Relaxed point defects in Cu2CdGeSe2S2 (C2)

Each is one defect in a periodic cell, named by the atoms that it adds and removes. Nearby atoms may have rearranged, and its site needn't be the most stable one. Unless it was free, the lattice is the bulk crystal's, which may come from another functional.

Cr in place of one Ge atom (Cd6CrCu12Ge5S12Se12, charge +2, atomic moments summing to 1.8 μB), loosely relaxed in r2SCAN:
48
Lattice="3.4938 -8.4394 5.0139 3.4938 8.4394 5.0139 -5.1067 0 10.0577" pbc="T T T"
S 0.563 1.305 2.033
Cu 1.149 -2.818 3.647
Cu 1.171 2.796 3.633
Se -0.551 -1.244 4.344
Cd 3.496 -0.04 5.016
Cd 3.465 5.599 4.996
Se 1.481 -4.075 5.687
Se 1.486 1.55 5.702
Cu -0.244 -0.02 6.431
S 4.064 -1.513 7.039
S -1.993 1.322 7.038
S 4.045 4.142 7.023
Cr 2.222 -8.33 7.541
Ge 2.22 -2.748 7.528
Ge 2.221 2.896 7.53
S 0.373 -1.516 8.019
S 0.392 4.139 8.039
Cu -1.41 -2.808 8.645
Cu 4.678 -0.015 8.625
Cu -1.387 2.826 8.638
Se 2.959 -4.068 9.376
Se -3.105 -1.243 9.407
Se 2.953 1.554 9.363
Cd 0.917 -5.659 10.019
Cd 0.942 -0.04 10.04
Cd 0.968 5.599 10.067
Se -1.082 -4.062 10.707
Se 4.998 -1.225 10.72
Se -1.062 1.57 10.701
Cu 3.302 -2.812 11.42
Cu 3.265 2.798 11.436
Cu -2.762 0.034 11.475
S 1.509 -1.512 12.056
S 1.51 4.113 12.068
Ge -0.335 -8.368 12.555
Ge -0.335 -2.74 12.554
Ge -0.335 2.883 12.555
S 3.874 1.303 13.028
S -2.18 4.111 13.05
S -2.178 -1.513 13.061
Cu 2.089 0.037 13.639
Se 0.407 -4.057 14.407
Se 0.39 1.571 14.409
Cd -1.588 -5.663 15.096
Se 2.431 -1.244 15.707
Cu 0.735 -2.813 16.472
Cu 0.707 2.822 16.473
S 1.323 1.323 18.075

Cr in place of one Ge atom (Cd6CrCu12Ge5S12Se12, atomic moments summing to 1.7 μB), loosely relaxed in r2SCAN:
48
Lattice="3.4938 -8.4394 5.0139 3.4938 8.4394 5.0139 -5.1067 0 10.0577" pbc="T T T"
S 0.591 1.304 2.013
Cu 1.172 -2.83 3.644
Cu 1.186 2.787 3.607
Se -0.523 -1.243 4.332
Cd 3.471 -0.034 5.013
Cd 3.448 5.625 5.014
Se 1.48 -4.083 5.694
Se 1.47 1.557 5.697
Cu -0.246 -0.04 6.413
S 4.054 -1.503 7.03
S -1.988 1.315 7.049
S 4.043 4.137 7.023
Cr 2.223 -8.297 7.544
Ge 2.218 -2.737 7.529
Ge 2.22 2.892 7.529
S 0.382 -1.505 8.035
S 0.396 4.135 8.036
Cu -1.374 2.825 8.642
Cu -1.401 -2.81 8.65
Cu 4.683 -0.037 8.65
Se 2.956 -4.074 9.369
Se -3.104 -1.248 9.393
Se 2.972 1.563 9.367
Cd 0.923 -5.668 10.022
Cd 0.967 -0.031 10.047
Cd 0.985 5.624 10.044
Se -1.075 -4.066 10.712
Se 4.975 -1.227 10.739
Se -1.047 1.568 10.704
Cu 3.279 -2.822 11.42
Cu -2.746 0.017 11.456
Cu 3.249 2.793 11.464
S 1.509 -1.51 12.066
S 1.498 4.134 12.059
Ge -0.335 -8.357 12.554
Ge -0.335 -2.742 12.554
Ge -0.337 2.899 12.555
S -2.176 -1.509 13.049
S 3.846 1.301 13.045
S -2.173 4.13 13.058
Cu 2.071 0.018 13.657
Se 0.4 -4.062 14.401
Se 0.374 1.568 14.406
Cd -1.594 -5.67 15.089
Se 2.432 -1.253 15.719
Cu 0.722 -2.816 16.464
Cu 0.694 2.818 16.467
S 1.32 1.314 18.063

Cr in place of one Ge atom (Cd6CrCu12Ge5S12Se12, charge -2, atomic moments summing to 3.3 μB), loosely relaxed in r2SCAN:
48
Lattice="3.4938 -8.4394 5.0139 3.4938 8.4394 5.0139 -5.1067 0 10.0577" pbc="T T T"
S 0.79 1.266 1.978
Cu 1.198 2.757 3.612
Cu 1.128 -2.783 3.671
Se -0.494 -1.174 4.404
Cd 3.353 -0.045 4.979
Cd 3.379 5.71 5.018
Cd 3.52 -5.753 5.106
Se 1.479 -4.117 5.693
Se 1.417 1.579 5.736
Cu -0.247 -0.06 6.491
S 4.021 -1.517 6.967
S 4.051 4.198 7.018
S -1.987 1.33 7.065
Cr 2.224 -8.14 7.531
Ge 2.215 -2.769 7.527
Ge 2.221 2.951 7.526
S 0.394 4.196 8.045
S 0.415 -1.515 8.099
Cu 4.675 -0.056 8.575
Cu -1.354 2.853 8.638
Cu -1.372 -2.839 8.66
Se 3.02 1.588 9.323
Se 2.951 -4.112 9.364
Se -3.08 -1.268 9.361
Cd 0.91 -5.755 9.949
Cd 1.061 5.709 10.043
Cd 1.087 -0.04 10.085
Se -1.052 -4.105 10.713
Se 4.933 -1.174 10.659
Se -0.931 1.577 10.677
Cu 3.312 -2.794 11.388
Cu -2.595 -0.031 11.386
Cu 3.239 2.756 11.455
S 1.514 -1.545 12.101
S 1.5 4.142 12.051
Ge -0.337 -8.34 12.559
Ge -0.334 -2.766 12.555
Ge -0.335 2.923 12.556
S -2.178 -1.541 13.015
S 3.651 1.255 13.079
S -2.169 4.142 13.068
Cu 1.94 -0.049 13.739
Se 0.374 -4.1 14.403
Se 0.266 1.566 14.427
Se 2.417 -1.279 15.765
Cu 0.695 -2.846 16.454
Cu 0.67 2.835 16.464
S 1.31 1.328 18.053

Cr in place of one Ge atom (Cd6CrCu12Ge5S12Se12, charge -1, atomic moments summing to 2.5 μB), loosely relaxed in r2SCAN:
48
Lattice="3.4938 -8.4394 5.0139 3.4938 8.4394 5.0139 -5.1067 0 10.0577" pbc="T T T"
S 0.62 1.282 2.104
Cu 1.235 2.817 3.637
Cu 1.193 -2.825 3.679
Se -0.432 -1.213 4.441
Cd 3.437 -0.03 4.981
Cd 3.404 5.687 5.045
Cd 3.523 -5.75 5.122
Se 1.494 -4.118 5.704
Se 1.472 1.582 5.717
Cu -0.202 -0.005 6.507
S 4.032 -1.512 6.978
S -1.989 1.331 7.049
S 4.058 4.174 7.031
Cr 2.219 -8.402 7.53
Ge 2.218 -2.757 7.528
Ge 2.222 2.936 7.527
S 0.386 4.17 8.034
S 0.404 -1.515 8.087
Cu 4.635 0 8.557
Cu -1.363 2.834 8.648
Cu -1.4 -2.814 8.658
Se 2.965 1.587 9.343
Se 2.94 -4.112 9.356
Se -3.099 -1.243 9.39
Cd 0.914 -5.751 9.934
Cd 1.035 5.691 10.016
Cd 1.002 -0.029 10.079
Se 4.872 -1.218 10.618
Se -1.05 -4.102 10.699
Se -1.032 1.56 10.711
Cu 3.246 -2.833 11.388
Cu 3.199 2.816 11.426
Cu -2.748 0.009 11.46
S 1.478 4.167 12.043
S 1.496 -1.53 12.089
Ge -0.335 -8.344 12.556
Ge -0.334 -2.778 12.554
Ge -0.334 2.915 12.555
S -2.162 -1.53 13.029
S 3.817 1.278 12.954
S -2.146 4.164 13.075
Cu 2.075 0.009 13.657
Se 0.378 -4.097 14.416
Se 0.363 1.562 14.401
Se 2.428 -1.249 15.727
Cu 0.721 -2.822 16.46
Cu 0.689 2.826 16.464
S 1.319 1.329 18.068

Cr in place of one Ge atom (Cd6CrCu12Ge5S12Se12, charge +1, atomic moments summing to 0.9 μB), loosely relaxed in r2SCAN:
48
Lattice="3.4938 -8.4394 5.0139 3.4938 8.4394 5.0139 -5.1067 0 10.0577" pbc="T T T"
S 0.567 1.315 2.004
Cu 1.182 2.778 3.617
Cu 1.184 -2.819 3.65
Se -0.526 -1.234 4.338
Cd 3.458 5.607 4.996
Se 1.482 -4.077 5.695
Se 1.484 1.554 5.706
Cu -0.248 -0.023 6.433
S 4.071 -1.51 7.038
S -1.988 1.325 7.044
S 4.049 4.154 7.027
Cr 2.231 -8.313 7.541
Ge 2.228 -2.736 7.527
Ge 2.23 2.901 7.528
S 0.383 -1.515 8.023
S 0.414 4.155 8.031
Cu 4.69 -0.011 8.629
Cu -1.341 2.825 8.63
Cu -1.403 -2.808 8.652
Se 2.974 -4.067 9.367
Se -3.102 -1.245 9.404
Se 2.961 1.561 9.361
Cd 0.928 -5.639 10.03
Cd 0.949 -0.028 10.035
Cd 0.995 5.608 10.063
Se -1.079 -4.058 10.716
Se 4.999 -1.213 10.723
Se -1.053 1.575 10.702
Cu 3.299 -2.808 11.413
Cu -2.763 0.038 11.464
Cu 3.261 2.786 11.453
S 1.516 -1.498 12.055
S 1.509 4.121 12.071
Ge -0.327 -8.364 12.555
Ge -0.325 -2.732 12.554
Ge -0.332 2.892 12.555
S 3.883 1.311 13.049
S -2.173 4.118 13.047
S -2.163 -1.496 13.055
Cu 2.104 0.032 13.651
Se 0.43 -4.056 14.393
Se 0.4 1.576 14.406
Cd -1.58 -5.637 15.076
Cd -1.606 -0.029 15.078
Se 2.448 -1.249 15.71
Cu 0.743 -2.812 16.463
Cu 0.695 2.822 16.477
S 1.333 1.322 18.069
